Relaxed crystal structures

Na2GdO2(O2) (Pmmm), relaxed in r2SCAN:
{"group": "Pmmm", "cell": {"a": 4.585, "b": 4.723, "c": 4.671}, "sites": [["Gd", "1a", 0, 0, 0], ["O", "1b", 0.5, 0, 0], ["O", "1e", 0, 0.5, 0], ["Na", "1f", 0.5, 0.5, 0], ["Na", "1d", 0.5, 0, 0.5], ["O", "2n", 0, 0.1561, 0.5]]}

Na4Gd2O5 (I4/mmm), relaxed in r2SCAN:
{"group": "I4/mmm", "cell": {"a": 4.586, "c": 19.668}, "sites": [["O", "2a", 0, 0, 0], ["Na", "4c", 0, 0.5, 0], ["Gd", "4e", 0, 0, 0.1138], ["Na", "4e", 0, 0, 0.3564], ["O", "8g", 0, 0.5, 0.1196]]}

Na3GdO3 (Pmmm), relaxed in r2SCAN:
{"group": "Pmmm", "cell": {"a": 3.474, "b": 6.645, "c": 4.668}, "sites": [["Gd", "1a", 0, 0, 0], ["Na", "1e", 0, 0.5, 0], ["O", "1c", 0, 0, 0.5], ["O", "2o", 0.5, 0.2412, 0], ["Na", "2p", 0.5, 0.2196, 0.5]]}
